Relaxed crystal structures

In4PS3 (I4/mmm), relaxed in r2SCAN+rVV10:
{"group": "I4/mmm", "cell": {"a": 5.552, "c": 11.102}, "sites": [["In", "4c", 0, 0.5, 0], ["In", "4e", 0, 0, 0.2443], ["P", "2a", 0, 0, 0], ["S", "2b", 0, 0, 0.5], ["S", "4d", 0, 0.5, 0.25]]}
